Relaxed structures from a DFT study of W on Rh's site at the 1/2⟨110⟩ 60° dislocation in Rh (Fm-3m)

They can include metastable forms and reference structures, such as a clean host or a free molecule. Learned potentials proposed many of the starting structures, and made any amorphous part.

The defect in the dipole's cell (Rh629W), relaxed in PBEsol with the first 429 atoms held:
630
Lattice="40.6923 0 -0.6684 1.2043 26.2167 0.6924 0 0 8.0214" pbc="T T T"
Rh 19.523 1.009 -0.283
Rh 21.156 3.115 -0.21
Rh 19.806 7.525 -0.113
Rh 23.121 18.385 0.141
Rh 27.5 18.365 0.097
Rh 2.021 7.829 0.24
Rh 25.531 20.588 0.215
Rh 30.449 20.615 0.274
Rh 27.092 22.721 0.34
Rh 22.22 22.829 0.285
Rh 23.88 24.935 0.37
Rh 31.973 22.773 0.484
Rh 35.343 20.712 0.672
Rh 36.815 22.917 0.705
Rh 2.701 1.299 0.774
Rh 40.088 20.876 0.786
Rh 41.566 23.092 0.764
Rh 7.524 1.367 0.937
Rh 4.237 3.482 0.891
Rh 40.325 14.306 0.942
Rh 38.699 18.637 0.91
Rh 17.13 1.117 1.041
Rh 12.33 1.321 1.006
Rh 9.119 3.534 1.036
Rh 37.264 16.377 1.008
Rh 21.91 0.917 1.071
Rh 18.78 3.206 1.115
Rh 13.991 3.427 1.091
Rh 5.761 5.64 1.101
Rh 34.191 18.426 1.138
Rh 20.435 5.313 1.179
Rh 15.682 5.508 1.171
Rh 10.679 5.668 1.161
Rh 17.535 7.624 1.223
Rh 13.092 7.872 1.235
Rh 8.712 7.89 1.279
Rh 19.139 9.757 1.275
Rh 14.644 9.988 1.295
Rh 10.167 10.113 1.344
Rh 20.701 11.896 1.32
Rh 16.198 12.118 1.341
Rh 4.257 7.856 1.431
Rh 5.706 10.07 1.444
Rh 7.198 12.293 1.428
Rh 11.697 12.292 1.371
Rh 22.263 14.033 1.359
Rh 17.765 14.255 1.383
Rh 13.247 14.443 1.402
Rh 8.709 14.504 1.432
Rh 23.808 16.174 1.398
Rh 19.325 16.389 1.43
Rh 14.805 16.59 1.442
Rh 29.72 18.397 1.384
Rh 2.382 25.305 1.436
Rh 2.685 12.212 1.54
Rh 4.172 14.444 1.496
Rh 1.112 16.556 1.548
Rh 5.676 16.668 1.478
Rh 10.244 16.691 1.451
Rh 25.307 18.332 1.461
Rh 20.916 18.511 1.486
Rh 16.405 18.732 1.489
Rh 2.59 18.792 1.498
Rh 7.199 18.879 1.478
Rh 11.812 18.861 1.483
Rh 22.987 20.644 1.546
Rh 18.137 20.854 1.539
Rh 4.077 21.012 1.474
Rh 13.427 21.012 1.526
Rh 8.749 21.069 1.501
Rh 5.6 23.218 1.488
Rh 7.151 25.407 1.544
Rh 1.209 9.975 1.613
Rh 28.017 20.592 1.568
Rh 24.642 22.739 1.644
Rh 19.818 22.943 1.608
Rh 15.054 23.141 1.586
Rh 10.326 23.24 1.551
Rh 11.919 25.398 1.622
Rh 32.883 20.661 1.745
Rh 29.538 22.744 1.726
Rh 26.279 24.889 1.735
Rh 21.478 25.03 1.687
Rh 16.687 25.248 1.658
Rh 34.413 22.821 1.972
Rh 0.304 1.219 2.051
Rh 1.797 3.434 2.077
Rh 37.731 20.793 2.1
Rh 39.194 23.009 2.075
Rh 40.692 25.222 2.07
Rh 5.11 1.342 2.204
Rh 40.986 18.722 2.196
Rh 9.931 1.367 2.315
Rh 6.673 3.512 2.323
Rh 3.327 5.594 2.303
Rh 41.111 12.137 2.288
Rh 39.531 16.474 2.272
Rh 36.434 18.532 2.334
Rh 19.523 1.009 2.391
Rh 14.732 1.227 2.363
Rh 16.392 3.313 2.441
Rh 11.568 3.517 2.406
Rh 21.156 3.115 2.464
Rh 18.073 5.403 2.511
Rh 13.223 5.612 2.504
Rh 8.193 5.663 2.482
Rh 19.806 7.525 2.561
Rh 15.296 7.746 2.563
Rh 10.905 7.923 2.589
Rh 16.886 9.868 2.619
Rh 31.955 18.4 2.62
Rh 6.492 7.859 2.666
Rh 7.936 10.096 2.723
Rh 12.404 10.082 2.652
Rh 18.446 12.002 2.666
Rh 13.949 12.223 2.691
Rh 9.446 12.31 2.731
Rh 20.013 14.139 2.709
Rh 15.511 14.36 2.73
Rh 4.946 12.263 2.812
Rh 6.442 14.485 2.795
Rh 10.978 14.492 2.751
Rh 21.568 16.268 2.755
Rh 17.072 16.499 2.775
Rh 3.393 16.621 2.843
Rh 7.96 16.694 2.798
Rh 12.528 16.655 2.783
Rh 23.121 18.385 2.815
Rh 27.5 18.365 2.771
Rh 18.676 18.633 2.826
Rh 4.893 18.845 2.82
Rh 14.114 18.809 2.823
Rh 9.506 18.885 2.816
Rh 1.739 20.95 2.801
Rh 6.413 21.054 2.822
Rh 3.238 23.165 2.794
Rh 4.764 25.371 2.82
Rh 2.021 7.829 2.913
Rh 3.464 10.04 2.855
Rh 1.901 14.385 2.884
Rh 25.531 20.588 2.889
Rh 30.449 20.615 2.948
Rh 20.527 20.749 2.879
Rh 15.775 20.943 2.871
Rh 11.086 21.055 2.852
Rh 17.43 23.051 2.935
Rh 7.963 23.243 2.859
Rh 12.687 23.206 2.908
Rh 9.538 25.418 2.928
Rh 27.092 22.721 3.014
Rh 22.22 22.829 2.959
Rh 23.88 24.935 3.044
Rh 19.08 25.14 3.009
Rh 14.3 25.339 2.979
Rh 31.973 22.773 3.157
Rh 35.343 20.712 3.346
Rh 2.701 1.299 3.447
Rh 36.815 22.917 3.379
Rh 41.566 23.092 3.438
Rh 40.088 20.876 3.459
Rh 7.524 1.367 3.611
Rh 4.237 3.482 3.565
Rh 40.325 14.306 3.616
Rh 38.699 18.637 3.584
Rh 21.91 0.917 3.744
Rh 17.13 1.117 3.714
Rh 12.33 1.321 3.679
Rh 9.119 3.534 3.71
Rh 37.264 16.377 3.682
Rh 18.78 3.206 3.788
Rh 13.991 3.427 3.765
Rh 15.682 5.508 3.845
Rh 5.761 5.64 3.775
Rh 10.679 5.668 3.835
Rh 34.191 18.426 3.811
Rh 20.435 5.313 3.852
Rh 17.535 7.624 3.897
Rh 13.092 7.872 3.909
Rh 19.139 9.757 3.949
Rh 8.712 7.89 3.953
Rh 14.644 9.988 3.969
Rh 10.167 10.113 4.018
Rh 20.7 11.896 3.994
Rh 16.198 12.118 4.015
Rh 11.697 12.292 4.044
Rh 22.263 14.033 4.033
Rh 4.257 7.856 4.105
Rh 5.706 10.07 4.117
Rh 7.198 12.293 4.102
Rh 17.765 14.255 4.057
Rh 13.247 14.443 4.076
Rh 8.709 14.504 4.106
Rh 23.808 16.174 4.072
Rh 19.325 16.389 4.104
Rh 14.805 16.59 4.116
Rh 10.244 16.691 4.125
Rh 25.307 18.332 4.135
Rh 29.72 18.397 4.058
Rh 4.077 21.012 4.148
Rh 2.382 25.305 4.11
Rh 2.685 12.212 4.213
Rh 4.172 14.444 4.17
Rh 1.112 16.556 4.222
Rh 5.676 16.668 4.152
Rh 20.916 18.511 4.16
Rh 16.405 18.732 4.162
Rh 2.59 18.792 4.172
Rh 7.199 18.879 4.152
Rh 11.812 18.861 4.156
Rh 22.987 20.644 4.22
Rh 28.017 20.592 4.242
Rh 18.137 20.854 4.213
Rh 13.427 21.012 4.2
Rh 8.749 21.069 4.175
Rh 5.6 23.218 4.161
Rh 10.326 23.24 4.225
Rh 7.151 25.407 4.217
Rh 1.209 9.975 4.286
Rh 24.642 22.739 4.318
Rh 19.818 22.943 4.282
Rh 15.054 23.141 4.26
Rh 16.687 25.248 4.332
Rh 11.919 25.398 4.295
Rh 32.883 20.661 4.419
Rh 29.538 22.744 4.4
Rh 26.279 24.889 4.408
Rh 21.478 25.03 4.36
Rh 34.413 22.821 4.646
Rh 0.304 1.219 4.725
Rh 39.194 23.009 4.749
Rh 40.692 25.222 4.744
Rh 1.797 3.434 4.751
Rh 37.731 20.793 4.774
Rh 5.11 1.342 4.877
Rh 39.531 16.474 4.946
Rh 40.986 18.722 4.87
Rh 14.732 1.227 5.036
Rh 9.931 1.367 4.989
Rh 6.672 3.512 4.996
Rh 3.327 5.594 4.977
Rh 41.111 12.137 4.962
Rh 36.434 18.532 5.008
Rh 19.523 1.009 5.065
Rh 21.156 3.115 5.138
Rh 16.392 3.313 5.115
Rh 11.568 3.517 5.079
Rh 18.073 5.403 5.184
Rh 13.223 5.612 5.177
Rh 8.193 5.663 5.156
Rh 19.806 7.525 5.234
Rh 15.296 7.746 5.237
Rh 6.492 7.859 5.34
Rh 10.905 7.923 5.263
Rh 16.886 9.868 5.293
Rh 12.404 10.082 5.325
Rh 18.446 12.002 5.34
Rh 31.955 18.4 5.294
Rh 7.936 10.096 5.397
Rh 13.949 12.223 5.365
Rh 9.446 12.31 5.404
Rh 20.013 14.139 5.382
Rh 15.511 14.36 5.403
Rh 10.978 14.492 5.425
Rh 21.568 16.268 5.429
Rh 17.072 16.499 5.448
Rh 27.5 18.365 5.445
Rh 3.464 10.04 5.529
Rh 4.946 12.263 5.486
Rh 6.442 14.485 5.469
Rh 3.393 16.621 5.517
Rh 7.96 16.694 5.472
Rh 12.528 16.655 5.456
Rh 23.121 18.385 5.488
Rh 18.676 18.633 5.5
Rh 4.893 18.845 5.494
Rh 14.114 18.809 5.497
Rh 9.506 18.885 5.49
Rh 1.739 20.95 5.475
Rh 15.775 20.943 5.544
Rh 6.413 21.054 5.496
Rh 11.086 21.055 5.526
Rh 3.238 23.165 5.468
Rh 7.963 23.243 5.533
Rh 4.764 25.371 5.494
Rh 2.021 7.829 5.587
Rh 1.901 14.385 5.557
Rh 25.531 20.588 5.563
Rh 30.449 20.615 5.622
Rh 20.527 20.749 5.552
Rh 22.22 22.829 5.633
Rh 17.43 23.051 5.608
Rh 12.687 23.206 5.582
Rh 9.538 25.418 5.602
Rh 27.091 22.721 5.688
Rh 23.88 24.935 5.718
Rh 19.08 25.14 5.682
Rh 14.3 25.339 5.653
Rh 31.973 22.773 5.831
Rh 35.343 20.712 6.02
Rh 2.701 1.299 6.121
Rh 40.088 20.876 6.133
Rh 36.815 22.917 6.052
Rh 41.566 23.092 6.112
Rh 4.237 3.482 6.239
Rh 7.524 1.367 6.284
Rh 40.325 14.306 6.29
Rh 38.699 18.637 6.258
Rh 21.91 0.917 6.418
Rh 17.13 1.117 6.388
Rh 12.33 1.321 6.353
Rh 13.991 3.427 6.438
Rh 9.119 3.534 6.383
Rh 5.761 5.64 6.449
Rh 37.264 16.377 6.356
Rh 18.78 3.206 6.462
Rh 20.435 5.313 6.526
Rh 15.682 5.508 6.518
Rh 10.679 5.668 6.509
Rh 34.191 18.426 6.485
Rh 17.535 7.624 6.571
Rh 8.712 7.89 6.627
Rh 13.092 7.872 6.583
Rh 19.139 9.757 6.622
Rh 14.644 9.988 6.643
Rh 10.167 10.113 6.691
Rh 20.701 11.896 6.667
Rh 16.198 12.118 6.689
Rh 11.697 12.292 6.718
Rh 22.263 14.033 6.706
Rh 17.765 14.255 6.731
Rh 23.808 16.174 6.746
Rh 29.72 18.397 6.731
Rh 4.257 7.856 6.778
Rh 5.706 10.071 6.791
Rh 7.198 12.293 6.775
Rh 4.172 14.444 6.843
Rh 13.247 14.443 6.75
Rh 8.709 14.504 6.78
Rh 19.325 16.389 6.778
Rh 14.805 16.59 6.79
Rh 5.676 16.668 6.826
Rh 10.244 16.691 6.799
Rh 25.307 18.332 6.808
Rh 20.916 18.511 6.834
Rh 16.405 18.732 6.836
Rh 2.59 18.792 6.846
Rh 7.199 18.879 6.826
Rh 11.812 18.861 6.83
Rh 4.077 21.012 6.821
Rh 8.749 21.069 6.848
Rh 5.6 23.218 6.835
Rh 2.382 25.305 6.784
Rh 2.685 12.212 6.887
Rh 1.112 16.556 6.895
Rh 22.987 20.644 6.893
Rh 28.017 20.592 6.915
Rh 18.137 20.854 6.886
Rh 13.427 21.012 6.874
Rh 15.054 23.141 6.934
Rh 10.326 23.24 6.898
Rh 7.151 25.407 6.891
Rh 1.209 9.975 6.96
Rh 24.642 22.739 6.991
Rh 19.818 22.943 6.956
Rh 21.478 25.03 7.035
Rh 16.687 25.248 7.006
Rh 11.919 25.398 6.969
Rh 32.883 20.661 7.092
Rh 29.538 22.743 7.074
Rh 26.279 24.889 7.082
Rh 34.413 22.821 7.319
Rh 0.304 1.219 7.398
Rh 1.797 3.434 7.424
Rh 37.731 20.793 7.447
Rh 39.194 23.009 7.422
Rh 40.692 25.222 7.417
Rh 40.986 18.722 7.544
Rh 5.11 1.342 7.551
Rh 41.111 12.137 7.635
Rh 39.531 16.474 7.62
Rh 14.732 1.227 7.71
Rh 9.931 1.367 7.662
Rh 6.672 3.512 7.67
Rh 3.327 5.594 7.651
Rh 36.434 18.532 7.681
Rh 16.392 3.313 7.788
Rh 11.568 3.517 7.753
Rh 8.193 5.663 7.829
Rh 18.073 5.403 7.858
Rh 13.223 5.612 7.851
Rh 15.296 7.746 7.911
Rh 10.905 7.924 7.936
Rh 6.492 7.859 8.014
Rh 16.886 9.868 7.967
Rh 12.404 10.082 7.999
Rh 18.446 12.002 8.014
Rh 13.949 12.223 8.038
Rh 31.955 18.4 7.967
Rh 7.936 10.096 8.07
Rh 9.446 12.31 8.078
Rh 20.013 14.139 8.057
Rh 15.511 14.36 8.078
Rh 6.442 14.485 8.143
Rh 10.978 14.492 8.1
Rh 21.568 16.268 8.102
Rh 17.072 16.499 8.123
Rh 7.96 16.694 8.146
Rh 12.528 16.655 8.131
Rh 1.739 20.95 8.149
Rh 3.238 23.165 8.142
Rh 3.464 10.04 8.202
Rh 4.946 12.263 8.16
Rh 1.901 14.385 8.232
Rh 3.393 16.621 8.191
Rh 18.676 18.633 8.174
Rh 4.893 18.845 8.168
Rh 14.114 18.809 8.171
Rh 9.506 18.885 8.164
Rh 20.527 20.749 8.227
Rh 15.775 20.943 8.219
Rh 6.413 21.054 8.171
Rh 11.086 21.055 8.2
Rh 7.963 23.243 8.207
Rh 4.764 25.371 8.168
Rh 17.43 23.051 8.283
Rh 12.687 23.206 8.256
Rh 14.3 25.339 8.327
Rh 9.538 25.418 8.276
Rh 19.08 25.14 8.357
Rh 39.641 9.879 -0.3
Rh 29.059 0.846 -0.169
Rh 24.289 0.857 -0.247
Rh 25.882 3.015 -0.176
Rh 38.208 7.618 -0.2
Rh 35.098 9.698 -0.171
Rh 36.581 11.949 -0.235
Rh 33.526 14.045 -0.164
Rh 33.83 0.946 -0.058
Rh 30.611 3.037 -0.111
Rh 35.335 3.163 -0.058
Rh 22.782 5.243 -0.15
Rh 27.462 5.188 -0.124
Rh 32.132 5.25 -0.091
Rh 36.814 5.381 -0.08
Rh 24.394 7.396 -0.105
Rh 29.019 7.378 -0.093
Rh 33.614 7.462 -0.113
Rh 25.967 9.563 -0.076
Rh 30.534 9.579 -0.096
Rh 21.406 9.667 -0.066
Rh 27.504 11.751 -0.056
Rh 32.038 11.808 -0.117
Rh 38.601 1.123 0.006
Rh 40.089 3.337 0.003
Rh 22.963 11.813 -0.026
Rh 24.514 13.965 0.006
Rh 29.013 13.966 -0.049
Rh 26.045 16.142 0.033
Rh 28.685 24.887 0.438
Rh 33.509 24.954 0.603
Rh 0.868 5.543 0.703
Rh 38.302 25.13 0.701
Rh 40.471 7.723 1.048
Rh 38.846 12.044 1.03
Rh 26.67 0.835 1.121
Rh 23.523 3.05 1.141
Rh 37.372 9.78 1.109
Rh 35.794 14.12 1.095
Rh 31.446 0.886 1.229
Rh 28.23 2.994 1.188
Rh 25.126 5.202 1.197
Rh 29.807 5.212 1.228
Rh 34.477 5.302 1.249
Rh 22.095 7.447 1.226
Rh 26.703 7.37 1.234
W 31.318 7.407 1.23
Rh 35.92 7.535 1.185
Rh 32.812 9.622 1.208
Rh 34.321 11.89 1.164
Rh 31.266 13.989 1.238
Rh 32.747 16.215 1.196
Rh 36.213 1.032 1.311
Rh 32.972 3.089 1.256
Rh 37.709 3.246 1.306
Rh 39.174 5.461 1.281
Rh 23.682 9.602 1.267
Rh 28.246 9.565 1.252
Rh 25.233 11.764 1.298
Rh 29.769 11.771 1.256
Rh 26.764 13.946 1.32
Rh 28.275 16.161 1.327
Rh 31.099 24.912 1.845
Rh 35.906 25.033 1.999
Rh 24.289 0.858 2.428
Rh 39.64 9.879 2.373
Rh 36.582 11.949 2.441
Rh 38.06 14.212 2.351
Rh 35.003 16.281 2.438
Rh 29.06 0.847 2.506
Rh 25.882 3.015 2.499
Rh 22.783 5.243 2.523
Rh 27.462 5.188 2.548
Rh 33.615 7.462 2.545
Rh 38.208 7.618 2.47
Rh 35.099 9.7 2.5
Rh 33.526 14.045 2.512
Rh 33.83 0.946 2.611
Rh 30.611 3.037 2.561
Rh 35.335 3.163 2.617
Rh 32.132 5.251 2.568
Rh 36.815 5.38 2.595
Rh 24.395 7.395 2.565
Rh 29.019 7.378 2.564
Rh 25.967 9.563 2.599
Rh 30.536 9.577 2.562
Rh 21.406 9.667 2.607
Rh 22.963 11.813 2.647
Rh 27.504 11.75 2.618
Rh 32.038 11.81 2.554
Rh 29.013 13.966 2.622
Rh 30.507 16.186 2.606
Rh 38.601 1.123 2.68
Rh 40.09 3.337 2.676
Rh 24.513 13.965 2.68
Rh 26.045 16.142 2.706
Rh 28.685 24.887 3.112
Rh 33.508 24.954 3.275
Rh 0.868 5.543 3.377
Rh 38.302 25.131 3.375
Rh 40.469 7.723 3.724
Rh 38.847 12.044 3.705
Rh 26.673 0.838 3.795
Rh 23.521 3.049 3.815
Rh 37.376 9.782 3.783
Rh 34.309 11.869 3.838
Rh 35.793 14.117 3.768
Rh 31.445 0.882 3.902
Rh 28.248 3.014 3.862
Rh 32.983 3.072 3.94
Rh 25.122 5.2 3.871
Rh 29.798 5.202 3.905
Rh 34.47 5.305 3.925
Rh 22.097 7.447 3.901
Rh 26.684 7.372 3.918
Rh 31.318 7.41 3.873
Rh 35.937 7.532 3.867
Rh 23.682 9.602 3.94
Rh 28.252 9.561 3.929
Rh 32.817 9.634 3.884
Rh 29.763 11.79 3.939
Rh 31.267 13.995 3.912
Rh 32.747 16.216 3.869
Rh 36.214 1.032 3.984
Rh 37.711 3.246 3.978
Rh 39.175 5.46 3.954
Rh 25.232 11.765 3.971
Rh 26.764 13.946 3.993
Rh 28.276 16.159 4.002
Rh 31.099 24.912 4.519
Rh 35.905 25.035 4.674
Rh 39.642 9.88 5.047
Rh 38.059 14.212 5.025
Rh 24.29 0.858 5.101
Rh 38.21 7.617 5.145
Rh 36.579 11.949 5.114
Rh 35.003 16.279 5.112
Rh 29.059 0.848 5.179
Rh 25.884 3.016 5.172
Rh 30.615 3.04 5.236
Rh 22.781 5.242 5.197
Rh 27.463 5.191 5.223
Rh 32.136 5.244 5.249
Rh 24.392 7.396 5.241
Rh 29.012 7.38 5.246
Rh 33.62 7.461 5.227
Rh 30.532 9.587 5.245
Rh 35.098 9.694 5.176
Rh 32.036 11.809 5.228
Rh 33.527 14.043 5.184
Rh 33.831 0.944 5.288
Rh 35.342 3.161 5.291
Rh 36.82 5.376 5.269
Rh 25.964 9.568 5.272
Rh 21.405 9.668 5.281
Rh 22.964 11.814 5.321
Rh 27.498 11.752 5.292
Rh 29.012 13.969 5.297
Rh 30.507 16.188 5.281
Rh 38.602 1.124 5.354
Rh 40.09 3.337 5.35
Rh 24.514 13.965 5.353
Rh 26.044 16.143 5.38
Rh 28.685 24.888 5.786
Rh 33.508 24.953 5.95
Rh 38.304 25.13 6.049
Rh 0.87 5.543 6.051
Rh 40.47 7.723 6.395
Rh 38.846 12.044 6.378
Rh 35.793 14.117 6.442
Rh 26.673 0.838 6.468
Rh 23.522 3.049 6.489
Rh 28.248 3.014 6.54
Rh 25.122 5.2 6.545
Rh 35.937 7.534 6.522
Rh 37.375 9.782 6.456
Rh 34.309 11.869 6.516
Rh 32.748 16.216 6.543
Rh 31.445 0.882 6.577
Rh 32.982 3.072 6.594
Rh 29.798 5.202 6.571
Rh 34.471 5.306 6.592
Rh 39.176 5.461 6.63
Rh 22.097 7.447 6.573
Rh 26.685 7.371 6.573
Rh 31.317 7.41 6.609
Rh 23.682 9.602 6.615
Rh 28.252 9.561 6.596
Rh 32.817 9.633 6.551
Rh 25.232 11.764 6.647
Rh 29.764 11.791 6.595
Rh 31.267 13.995 6.586
Rh 36.214 1.032 6.66
Rh 37.711 3.246 6.654
Rh 26.764 13.946 6.668
Rh 28.276 16.159 6.674
Rh 31.099 24.911 7.193
Rh 35.905 25.035 7.345
Rh 38.059 14.212 7.698
Rh 35.003 16.281 7.785
Rh 30.507 16.185 7.955

The defect in the perfect supercell (Rh242W), relaxed in PBEsol with the first 39 atoms held:
243
Lattice="20.8401 0 1.3369 11.5778 19.6482 1.3369 0 0 8.0214" pbc="T T T"
Rh 6.947 6.549 1.337
Rh 8.49 8.733 1.337
Rh 7.719 4.366 2.674
Rh 9.262 6.549 2.674
Rh 6.175 8.733 2.674
Rh 10.806 8.733 2.674
Rh 24.699 8.733 2.674
Rh 16.981 10.916 2.674
Rh 21.612 10.916 2.674
Rh 18.525 13.099 2.674
Rh 20.068 15.282 2.674
Rh 6.947 6.549 4.011
Rh 8.49 8.733 4.011
Rh 19.296 10.916 4.011
Rh 20.84 13.099 4.011
Rh 7.719 4.366 5.348
Rh 9.262 6.549 5.348
Rh 6.175 8.733 5.348
Rh 10.806 8.733 5.348
Rh 24.699 8.733 5.348
Rh 16.981 10.916 5.348
Rh 21.612 10.916 5.348
Rh 18.525 13.099 5.348
Rh 20.068 15.282 5.348
Rh 6.947 6.549 6.685
Rh 8.49 8.733 6.685
Rh 19.296 10.916 6.685
Rh 20.84 13.099 6.685
Rh 7.719 4.366 8.021
Rh 9.262 6.549 8.021
Rh 6.175 8.733 8.021
Rh 10.806 8.733 8.021
Rh 24.699 8.733 8.021
Rh 16.981 10.916 8.021
Rh 21.612 10.916 8.021
Rh 18.525 13.099 8.021
Rh 20.068 15.282 8.021
Rh 19.296 10.916 9.358
Rh 20.84 13.099 9.358
Rh 2.336 0 1.345
Rh 6.946 0 1.337
Rh 11.574 0 1.335
Rh 16.216 0.002 1.328
Rh 3.862 2.185 1.336
Rh 8.491 2.183 1.336
Rh 13.123 2.182 1.336
Rh 17.754 2.176 1.329
Rh 5.405 4.368 1.337
Rh 10.034 4.367 1.337
Rh 14.667 4.366 1.337
Rh 11.577 6.55 1.337
Rh 16.208 6.553 1.334
Rh 13.122 8.732 1.336
Rh 10.034 10.915 1.336
Rh 14.665 10.917 1.336
Rh 11.579 13.095 1.335
Rh 13.12 15.283 1.336
Rh 18.526 0.002 2.639
Rh 0.001 -0.001 2.673
Rh 4.637 0 2.673
Rh 9.263 -0.001 2.674
Rh 13.872 0.001 2.683
Rh 1.544 2.18 2.672
Rh 6.178 2.185 2.673
Rh 10.804 2.185 2.672
Rh 15.438 2.182 2.676
Rh 20.068 2.184 2.676
Rh 3.088 4.367 2.673
Rh 12.348 4.368 2.672
Rh 16.973 4.386 2.683
Rh 21.611 4.365 2.671
Rh 4.632 6.55 2.674
Rh 13.891 6.551 2.672
Rh 18.525 6.553 2.673
Rh 23.156 6.55 2.673
Rh 15.437 8.733 2.674
Rh 20.069 8.735 2.674
Rh 7.718 10.915 2.674
Rh 12.35 10.916 2.674
Rh 26.243 10.915 2.674
Rh 9.261 13.096 2.673
Rh 13.896 13.098 2.672
Rh 23.154 13.098 2.674
Rh 27.787 13.097 2.675
Rh 10.813 15.263 2.682
Rh 15.439 15.281 2.672
Rh 24.697 15.282 2.675
Rh 29.331 15.283 2.672
Rh 12.348 17.466 2.676
Rh 16.983 17.464 2.672
Rh 21.611 17.464 2.673
Rh 26.243 17.467 2.673
Rh 30.872 17.473 2.665
Rh 2.338 0 4
Rh 6.947 0.001 4.009
Rh 11.572 0 4.01
Rh 16.209 0.003 4.009
Rh 3.862 2.186 4.01
Rh 8.491 2.184 4.01
Rh 13.119 2.187 4.01
Rh 17.75 2.183 4.01
Rh 5.405 4.367 4.01
Rh 10.034 4.367 4.011
Rh 14.661 4.368 4.01
Rh 19.293 4.365 4.01
Rh 11.577 6.551 4.011
Rh 16.207 6.556 4.01
Rh 20.84 6.551 4.01
Rh 13.12 8.734 4.01
Rh 17.754 8.736 4.01
Rh 22.384 8.733 4.011
Rh 10.033 10.913 4.01
Rh 14.666 10.915 4.01
Rh 23.927 10.916 4.011
Rh 11.58 13.094 4.01
Rh 16.21 13.098 4.01
Rh 25.471 13.099 4.011
Rh 13.126 15.281 4.009
Rh 17.753 15.281 4.01
Rh 22.382 15.281 4.011
Rh 27.016 15.284 4.008
Rh 14.668 17.462 4.01
Rh 19.297 17.465 4.01
Rh 23.925 17.463 4.011
Rh 28.559 17.467 4.015
Rh 4.635 0.001 5.348
Rh 9.264 0 5.346
Rh 13.874 0.001 5.338
Rh 1.544 2.183 5.347
Rh 6.176 2.184 5.347
Rh 10.805 2.185 5.348
Rh 15.439 2.183 5.344
Rh 20.069 2.183 5.341
Rh 3.09 4.368 5.346
Rh 12.349 4.368 5.348
Rh 16.974 4.387 5.337
Rh 21.611 4.366 5.349
Rh 4.633 6.551 5.347
Rh 13.892 6.551 5.348
Rh 18.526 6.553 5.348
Rh 23.156 6.55 5.347
Rh 15.437 8.733 5.346
Rh 20.069 8.735 5.347
Rh 7.718 10.915 5.347
Rh 12.349 10.916 5.346
Rh 26.243 10.916 5.348
Rh 9.262 13.097 5.348
Rh 13.896 13.098 5.348
Rh 23.156 13.099 5.347
Rh 27.787 13.099 5.348
Rh 10.814 15.263 5.337
Rh 15.439 15.281 5.348
Rh 24.699 15.282 5.347
Rh 29.334 15.285 5.347
Rh 12.349 17.468 5.343
Rh 16.983 17.464 5.348
Rh 21.609 17.463 5.348
Rh 26.244 17.47 5.348
Rh 30.877 17.467 5.346
Rh 18.524 0.001 5.379
Rh 2.318 0.002 6.683
Rh 6.947 0.001 6.684
Rh 11.575 0 6.686
Rh 16.216 0.002 6.691
Rh 20.834 0 6.691
Rh 3.858 2.184 6.683
Rh 8.491 2.183 6.684
Rh 13.124 2.182 6.683
Rh 17.755 2.177 6.69
Rh 5.404 4.367 6.684
Rh 10.033 4.367 6.684
Rh 14.667 4.366 6.683
Rh 19.297 4.367 6.685
Rh 11.577 6.55 6.684
Rh 16.208 6.554 6.686
Rh 20.84 6.552 6.683
Rh 13.122 8.732 6.685
Rh 17.753 8.734 6.685
Rh 22.384 8.735 6.684
Rh 10.034 10.915 6.685
Rh 14.665 10.917 6.684
Rh 23.928 10.916 6.684
Rh 11.579 13.096 6.686
Rh 16.21 13.099 6.684
Rh 25.471 13.099 6.684
Rh 13.12 15.283 6.683
Rh 17.753 15.282 6.684
Rh 22.383 15.281 6.684
Rh 27.016 15.284 6.686
Rh 14.665 17.467 6.683
Rh 19.296 17.466 6.684
Rh 23.925 17.464 6.684
Rh 28.559 17.466 6.68
Rh 4.634 0.001 8.019
Rh 9.262 0 8.021
Rh 13.892 0 8.021
W 18.525 0 8.02
Rh 1.544 2.184 8.019
Rh 6.176 2.184 8.02
Rh 10.806 2.184 8.021
Rh 15.433 2.187 8.02
Rh 20.061 2.173 8.019
Rh 3.09 4.368 8.022
Rh 12.35 4.366 8.021
Rh 16.982 4.369 8.021
Rh 21.626 4.386 8.02
Rh 13.893 6.549 8.021
Rh 18.525 6.548 8.021
Rh 4.633 6.551 8.021
Rh 23.158 6.553 8.021
Rh 15.437 8.734 8.021
Rh 20.069 8.734 8.021
Rh 7.718 10.916 8.021
Rh 12.35 10.915 8.021
Rh 26.244 10.916 8.021
Rh 9.263 13.101 8.021
Rh 13.894 13.1 8.021
Rh 23.154 13.098 8.021
Rh 27.788 13.098 8.02
Rh 10.806 15.281 8.02
Rh 15.438 15.283 8.021
Rh 24.697 15.282 8.02
Rh 29.332 15.283 8.021
Rh 12.355 17.463 8.02
Rh 16.982 17.465 8.021
Rh 21.611 17.465 8.022
Rh 26.243 17.466 8.022
Rh 30.874 17.473 8.027
Rh 20.834 0 9.349
Rh 19.296 4.367 9.357
Rh 20.839 6.552 9.358
Rh 17.753 8.734 9.357
Rh 22.384 8.734 9.358
Rh 23.929 10.918 9.358
Rh 16.21 13.099 9.358
Rh 25.47 13.097 9.358
Rh 17.754 15.282 9.358
Rh 22.383 15.282 9.358
Rh 27.002 15.264 9.358
Rh 14.664 17.467 9.358
Rh 19.297 17.466 9.358
Rh 23.93 17.465 9.358
Rh 28.566 17.477 9.358
